Relaxed structures from a DFT study of a C dangling bond (backed by three Si) near the interface of SiO2 on the polar faces of 4H-SiC

They can include metastable forms and reference structures, such as a clean host or a free molecule. Learned potentials proposed many of the starting structures, and made any amorphous part.

A periodic cell (C182H15O126Si240, charge +1), relaxed in HSE06:
563
Lattice="10.6704 11.089 0 -11.524 11.089 0 -0.8096 0.6209 25.9901" pbc="T T T"
C 4.058 4.633 0.512
C 3.629 15.722 0.511
C 3.168 7.621 0.633
C 2.738 18.713 0.635
C 0.974 5.295 0.718
C -4.947 6.861 0.713
C 6.154 6.861 0.709
C -2.833 9.025 0.71
C 8.271 9.031 0.709
C -3.562 12.135 0.739
C 7.535 12.136 0.743
C -6.591 12.721 0.657
C 4.507 12.724 0.655
C 0.541 16.389 0.73
C 1.887 2.38 0.77
C -1.085 3.051 0.803
C -1.92 6.068 0.813
C -5.796 9.815 0.786
C 5.306 9.817 0.789
C -8.781 10.56 0.769
C 2.321 10.569 0.769
C -0.673 11.208 0.775
C 10.423 11.203 0.777
C 1.458 13.469 0.771
C -1.51 14.141 0.798
C -4.493 14.978 0.786
C 6.599 14.978 0.786
C -2.341 17.155 0.81
C -0.246 19.378 0.812
C 0.188 8.302 1.148
Si 2.756 5.845 1.182
Si -7.897 13.984 1.243
Si 3.2 13.988 1.243
Si 2.321 16.941 1.179
Si -6.229 8.085 1.341
Si 4.888 8.086 1.339
Si -4.077 10.333 1.278
Si 7.037 10.326 1.281
Si -5.788 16.216 1.301
Si 5.302 16.216 1.302
Si 0.605 3.567 1.396
Si -2.368 4.309 1.395
Si -3.256 7.317 1.361
Si 1.964 8.842 1.361
Si -1.174 9.549 1.394
Si -7.068 11.043 1.37
Si 4.046 11.051 1.371
Si -10.067 11.747 1.392
Si 1.033 11.757 1.397
Si -4.931 13.265 1.36
Si 6.169 13.263 1.362
Si 0.179 14.671 1.396
Si -2.789 15.41 1.398
Si -0.655 17.674 1.444
Si -3.669 18.411 1.354
Si 1.465 19.907 1.352
Si -1.544 20.588 1.385
Si -0.244 6.516 1.467
Si 9.205 12.45 1.51
Si -1.899 12.466 1.509
C 2.749 5.841 3.129
C 2.322 16.931 3.129
C -3.224 7.317 3.239
C -6.222 8.072 3.222
C 4.878 8.071 3.22
C -4.067 10.312 3.194
C 7.033 10.312 3.197
C -7.064 11.034 3.246
C 4.035 11.037 3.246
C -4.931 13.239 3.243
C 6.165 13.24 3.244
C -7.904 13.986 3.168
C 3.192 13.986 3.167
C -5.798 16.199 3.199
C 5.298 16.199 3.2
C -3.649 18.407 3.236
C 1.477 19.893 3.238
C 0.619 3.605 3.27
C -2.365 4.356 3.266
C -0.219 6.57 3.323
C 1.894 8.8 3.26
C -1.092 9.513 3.286
C -10.056 11.755 3.268
C 1.041 11.756 3.269
C -1.923 12.478 3.339
C 9.174 12.475 3.341
C 0.191 14.697 3.27
C -2.79 15.446 3.268
C -0.649 17.659 3.295
C -1.526 20.609 3.264
Si 2.342 4.12 3.83
Si 4.451 6.338 3.829
Si -4.513 8.571 3.842
Si 6.596 8.571 3.84
Si -6.216 14.475 3.849
Si 1.913 15.216 3.828
Si 4.017 17.429 3.829
Si 0.21 1.888 3.929
Si -0.66 4.818 3.905
Si -3.667 5.591 3.861
Si 1.505 7.059 3.871
Si -1.529 7.796 3.905
Si -7.494 9.306 3.871
Si 3.628 9.312 3.874
Si 0.62 10.038 3.901
Si 8.726 10.748 3.906
Si -2.39 10.766 3.908
Si -5.359 11.52 3.868
Si 5.747 11.518 3.869
Si -8.341 12.266 3.863
Si 2.76 12.271 3.865
Si -0.218 12.989 3.93
Si -3.23 13.726 3.897
Si 7.868 13.717 3.897
Si 4.88 14.476 3.85
Si -1.08 15.934 3.898
Si -4.087 16.684 3.859
Si 1.069 18.16 3.856
Si -1.943 18.892 3.893
Si 0.19 21.112 3.886
C 2.343 4.124 5.735
C -3.658 5.595 5.747
C 4.452 6.342 5.728
C -4.51 8.565 5.736
C 6.588 8.565 5.735
C -6.212 14.469 5.745
C 4.884 14.469 5.746
C 1.916 15.214 5.735
C -4.084 16.684 5.746
C 4.025 17.432 5.729
C 1.066 18.162 5.748
C 0.2 1.896 5.798
C -0.656 4.848 5.775
C 1.494 7.071 5.755
C -1.514 7.806 5.777
C -7.492 9.304 5.761
C 3.604 9.303 5.761
C 0.62 10.029 5.783
C -2.374 10.752 5.781
C 8.722 10.753 5.782
C -5.356 11.505 5.755
C 5.742 11.505 5.756
C -8.341 12.261 5.761
C 2.756 12.262 5.762
C -0.226 12.986 5.798
C -3.229 13.72 5.772
C 7.868 13.72 5.772
C -1.082 15.938 5.772
C -1.941 18.896 5.771
C 0.193 21.118 5.777
Si 0.643 3.624 6.386
Si -2.376 4.359 6.378
Si 2.766 5.839 6.39
Si -0.217 6.575 6.379
Si -3.24 7.325 6.368
Si -6.216 8.066 6.374
Si 4.887 8.063 6.374
Si 1.908 8.797 6.398
Si -1.089 9.531 6.408
Si -4.088 10.275 6.4
Si 7.015 10.276 6.4
Si -7.062 11.025 6.394
Si 4.037 11.029 6.395
Si -10.043 11.755 6.407
Si 1.055 11.762 6.411
Si -1.945 12.487 6.39
Si 9.151 12.482 6.389
Si -4.94 13.226 6.381
Si 6.157 13.226 6.381
Si -7.91 13.979 6.391
Si 3.185 13.983 6.391
Si 0.213 14.72 6.384
Si -2.797 15.451 6.376
Si -5.794 16.198 6.363
Si 5.298 16.2 6.364
Si 2.334 16.933 6.386
Si -0.643 17.667 6.373
Si -3.66 18.416 6.364
Si 1.479 19.886 6.392
Si -1.514 20.619 6.402
C -2.366 4.358 8.249
C -0.212 6.582 8.247
C -3.236 7.333 8.237
C -2.794 15.447 8.248
C -5.799 16.201 8.241
C 5.298 16.201 8.242
C -0.639 17.671 8.245
C -3.663 18.422 8.236
C 0.645 3.629 8.258
C 2.759 5.841 8.28
C -6.211 8.065 8.264
C 4.885 8.065 8.263
C -9.19 8.797 8.278
C 1.907 8.797 8.28
C -1.086 9.535 8.283
C -4.083 10.28 8.286
C 7.013 10.28 8.286
C -7.063 11.021 8.286
C 4.034 11.021 8.286
C -10.045 11.759 8.292
C 1.052 11.76 8.293
C -1.948 12.479 8.256
C 9.149 12.48 8.257
C -4.944 13.215 8.259
C 6.153 13.215 8.259
C -7.911 13.975 8.284
C 3.186 13.975 8.285
C 0.218 14.718 8.257
C 2.332 16.931 8.279
C -1.513 20.624 8.282
Si -1.936 6.115 8.826
Si -1.484 14.196 8.849
Si -4.533 14.947 8.836
Si 6.563 14.947 8.836
Si -2.361 17.205 8.825
Si -1.057 3.105 8.85
Si 1.054 5.345 8.914
Si -4.935 6.831 8.89
Si -7.909 7.566 8.917
Si 3.19 7.565 8.919
Si 0.198 8.301 8.905
Si -2.802 9.046 8.906
Si -5.79 9.784 8.923
Si 5.309 9.784 8.923
Si -8.765 10.522 8.917
Si 2.332 10.524 8.919
Si -11.761 11.266 8.909
Si -0.664 11.268 8.911
Si -3.651 12.008 8.918
Si 7.447 12.007 8.918
Si -6.642 12.741 8.942
Si 4.456 12.742 8.942
Si -9.613 13.489 8.927
Si 1.483 13.492 8.927
Si -7.489 15.696 8.92
Si 3.606 15.698 8.919
Si 0.626 16.436 8.912
Si -5.359 17.92 8.889
Si -0.229 19.39 8.902
Si -3.227 20.135 8.904
C -1.044 3.093 10.706
C -1.935 6.121 10.67
C -1.471 14.182 10.706
C -4.541 14.936 10.682
C 6.556 14.937 10.682
C -2.361 17.21 10.669
C 1.052 5.342 10.818
C -4.932 6.83 10.782
C -7.904 7.568 10.819
C 3.193 7.567 10.819
C 0.194 8.295 10.789
C -2.802 9.045 10.795
C -5.788 9.784 10.823
C 5.309 9.784 10.823
C -8.769 10.524 10.801
C 2.328 10.524 10.802
C -11.765 11.274 10.796
C -0.668 11.274 10.797
C -3.646 12.012 10.823
C 7.451 12.012 10.823
C -9.616 13.499 10.827
C 1.481 13.499 10.828
C -7.486 15.698 10.821
C 3.611 15.698 10.821
C 0.625 16.431 10.817
C -5.359 17.919 10.781
C -0.233 19.384 10.788
C -3.229 20.134 10.794
C -6.644 12.739 10.866
C 4.453 12.739 10.866
Si -2.365 4.354 11.09
Si -2.792 15.443 11.089
Si -5.326 5.093 11.387
Si -0.258 6.561 11.397
Si -3.216 7.299 11.387
Si -9.201 8.799 11.418
Si 1.897 8.799 11.418
Si -1.084 9.543 11.395
Si -4.078 10.281 11.44
Si 7.02 10.28 11.439
Si -10.052 11.764 11.407
Si 1.045 11.765 11.407
Si -5.752 16.182 11.387
Si -0.685 17.65 11.396
Si -3.642 18.388 11.386
Si -1.511 20.631 11.393
Si -1.51 1.426 11.454
Si 0.603 3.621 11.457
Si 2.765 5.843 11.453
Si -6.197 8.06 11.464
Si 4.901 8.06 11.464
Si -7.076 10.998 11.48
Si 4.022 10.998 11.481
Si -1.938 12.515 11.454
Si -4.919 13.254 11.45
Si 6.179 13.253 11.45
Si -7.923 13.99 11.501
Si 3.174 13.991 11.501
Si 0.176 14.711 11.456
Si 2.337 16.933 11.453
C -2.358 4.337 12.812
C -2.785 15.426 12.811
C -5.28 5.081 13.264
C -0.286 6.531 13.294
C -3.197 7.268 13.278
C -9.22 8.795 13.289
C 1.877 8.796 13.289
C -1.081 9.557 13.26
C -4.078 10.28 13.325
C 7.019 10.28 13.324
C -10.049 11.767 13.261
C 1.049 11.767 13.261
C -5.706 16.17 13.263
C -0.713 17.62 13.293
C -3.624 18.357 13.277
C -1.508 20.646 13.259
C -1.515 1.452 13.425
C 0.563 3.625 13.406
C 2.784 5.858 13.354
C -6.178 8.055 13.402
C 4.919 8.055 13.401
C -7.078 10.98 13.4
C 4.019 10.98 13.4
C -1.942 12.541 13.425
C -4.904 13.267 13.378
C 6.194 13.267 13.378
C 0.136 14.715 13.405
C 2.357 16.947 13.354
C -7.942 14.011 13.459
C 3.155 14.011 13.459
Si -0.905 4.792 13.841
Si -3.46 5.435 13.787
Si -1.502 7.814 13.842
Si -1.331 15.881 13.84
Si -3.886 16.525 13.787
Si -1.929 18.903 13.841
Si -2.742 2.881 13.87
Si -6.543 6.298 13.918
Si 4.555 6.298 13.918
Si 1.42 7.071 13.891
Si -10.48 10.046 13.88
Si 0.617 10.046 13.88
Si -2.369 10.775 13.926
Si 8.729 10.774 13.925
Si -3.169 13.97 13.87
Si 0.993 18.16 13.891
Si 0.224 1.872 13.99
Si 2.245 4.196 14.039
Si -4.434 8.526 13.957
Si 6.664 8.526 13.956
Si -7.543 9.214 14.031
Si 3.554 9.214 14.031
Si -5.356 11.519 13.964
Si 5.742 11.519 13.963
Si -8.364 12.236 13.959
Si 2.733 12.236 13.959
Si -0.203 12.962 13.989
Si -6.176 14.504 13.957
Si 4.921 14.504 13.957
Si 1.818 15.286 14.039
C -2.378 4.406 15.127
C -2.805 15.496 15.127
H 1.26 7.142 15.338
H 0.834 18.231 15.338
O -6.304 6.161 15.544
O 4.792 6.161 15.544
O -1.558 7.944 15.471
O -10.428 10.214 15.523
O 0.669 10.214 15.523
O -1.985 19.032 15.47
O 0.426 1.657 15.648
O -4.104 8.562 15.585
O 6.992 8.561 15.585
O -7.774 8.937 15.647
O 3.323 8.938 15.647
O -2.362 10.513 15.554
O 8.735 10.512 15.553
O -5.464 11.537 15.579
O 5.635 11.536 15.579
O -8.574 12.117 15.587
O 2.523 12.117 15.587
O -0.002 12.746 15.648
O -6.013 14.719 15.585
O 5.085 14.719 15.586
O 1.988 4.487 15.653
O 1.561 15.575 15.653
Si -2.609 9.003 16.121
Si -3.036 20.091 16.12
H -2.396 4.447 16.212
Si -9.997 11.632 16.214
Si 1.099 11.632 16.214
H -2.822 15.537 16.212
Si -6.343 16.003 16.514
Si 4.755 16.003 16.514
H -0.701 1.77 17.087
Si 2.396 5.137 17.089
O 2.439 6.751 17.083
Si -8.026 8.247 17.108
Si 3.071 8.247 17.108
Si -5.311 11.843 17.143
Si 5.789 11.842 17.143
H -1.128 12.859 17.087
Si 1.969 16.226 17.089
O 2.012 17.84 17.083
O -4.079 12.867 17.323
O 7.021 12.865 17.323
O -7.65 15.66 17.397
O 3.448 15.66 17.396
O -4.833 5.278 17.649
O -5.259 16.366 17.648
O -2.346 8.948 17.687
O -6.642 12.556 17.743
O 4.457 12.555 17.741
O -2.774 20.036 17.687
O -6.571 8.192 17.794
O 4.526 8.192 17.793
O -9.877 11.494 17.814
O 1.219 11.493 17.814
O -1.082 1.553 17.947
O -5.038 10.411 17.86
O 6.059 10.41 17.86
O -1.511 12.642 17.946
O -9.024 9.097 18.058
O 2.073 9.097 18.058
O 1.504 4.594 18.324
O 1.077 15.68 18.322
Si -2.922 13.252 18.38
Si 8.177 13.25 18.382
O -2.388 3.783 18.507
O -2.816 14.873 18.506
Si -5.527 9.074 18.636
Si 5.571 9.073 18.636
O -2.154 6.484 18.707
O -2.58 17.573 18.708
Si -2.713 7.99 18.93
Si -9.623 10.321 18.932
Si 1.474 10.321 18.931
Si -3.139 19.08 18.931
O -4.322 8.077 19.038
O -4.749 19.164 19.037
Si -6.976 13.311 19.14
Si 4.12 13.31 19.137
Si -5.228 5.041 19.243
Si -5.653 16.13 19.243
O -8.537 13.702 19.279
O 2.559 13.697 19.273
O -6.047 14.578 19.414
O 5.047 14.578 19.413
Si -2.411 5.077 19.48
Si -2.836 16.167 19.481
Si 1.882 3.718 19.648
Si 1.455 14.803 19.644
H -6.277 5.94 19.715
O 0.067 10.024 19.657
H -6.703 17.028 19.713
O -0.359 21.112 19.656
O -3.352 12.556 19.778
O 7.747 12.556 19.78
O -6.234 9.56 19.99
O 4.862 9.559 19.989
O -3.885 5.233 20.127
O -4.311 16.323 20.127
O 0.528 3.016 20.189
O -8.587 10.661 20.152
O 2.509 10.66 20.153
O 0.1 14.101 20.185
O -2.053 8.597 20.259
O -6.568 12.257 20.285
O 4.529 12.256 20.282
O -2.481 19.689 20.259
O -1.32 4.857 20.644
O -1.746 15.943 20.644
Si -7.041 10.769 20.664
Si 4.056 10.769 20.662
Si -1.011 9.694 20.81
Si -1.436 20.782 20.812
O 2.43 4.668 20.874
O 2.007 15.747 20.871
Si -0.518 3.605 21.287
O -1.854 10.98 21.314
O 9.248 10.981 21.312
Si -2.85 12.259 21.274
Si 8.249 12.258 21.277
Si -0.943 14.691 21.285
O -1.554 2.465 21.738
O -1.98 13.551 21.737
O 1.066 6.714 21.778
O 0.631 17.789 21.762
O -0.247 9.021 22.075
O -0.669 20.103 22.07
Si 1.653 5.253 22.174
O -6.579 10.686 22.218
O 4.516 10.686 22.216
O -4.171 12.033 22.208
O 6.925 12.029 22.207
Si 1.227 16.335 22.169
O 0.407 4.231 22.486
O -0.015 15.309 22.483
Si 0.191 7.646 22.766
Si -0.23 18.725 22.759
Si -5.471 11.531 23.058
Si 5.625 11.529 23.057
O -1.122 6.788 23.219
O -1.547 17.879 23.221
O 2.531 5.498 23.515
O 2.105 16.583 23.509
O 4.798 12.657 23.842
O -6.295 12.651 23.853
O 0.719 19.009 24.048
O -2.283 4.475 24.143
O 1.121 7.934 24.072
O -2.69 15.549 24.125
O -7.402 14.787 24.242
O 3.695 14.791 24.242
O -1.341 2.04 24.34
O -6.026 5.994 24.328
O -7.163 8.19 24.288
O -4.418 8.236 24.312
O 3.926 8.175 24.285
O -4.92 10.648 24.287
O 6.162 10.653 24.294
O -1.764 13.116 24.337
O -6.447 17.081 24.326
O -4.852 19.338 24.302
O -8.719 10.118 24.351
O 2.39 10.119 24.353
O -2.37 10.356 24.376
O 0.002 11.238 24.365
O -11.1 11.256 24.351
O -8.896 12.673 24.384
O 2.2 12.676 24.384
O -2.816 21.473 24.357
Si -1.498 5.877 24.485
Si -1.929 16.966 24.487
Si -7.844 16.261 24.61
Si 3.247 16.263 24.612
Si -5.787 7.514 24.836
Si 5.317 7.513 24.831
Si -8.662 8.564 24.774
Si 2.436 8.563 24.768
Si -3.783 9.667 24.838
Si 7.311 9.679 24.843
Si -7.442 13.29 24.761
Si 3.658 13.294 24.758
Si -9.6 11.325 24.917
Si 1.507 11.326 24.912
Si -1.465 11.627 24.899
Si 9.63 11.634 24.903
Si -2.305 3.123 25.07
Si -2.725 14.211 25.063
O -0.093 5.644 25.309
O -0.525 16.751 25.312
O -2.49 6.806 25.383
O -4.072 13.228 25.356
O 7.017 13.235 25.36
O -2.968 17.851 25.37
H 0.996 3.008 25.666
H -6.638 10.447 25.684
H 4.47 10.451 25.687
H 0.566 14.098 25.667
H -5.273 15.586 25.682
H 5.817 15.584 25.682
H -1.074 19.954 25.708
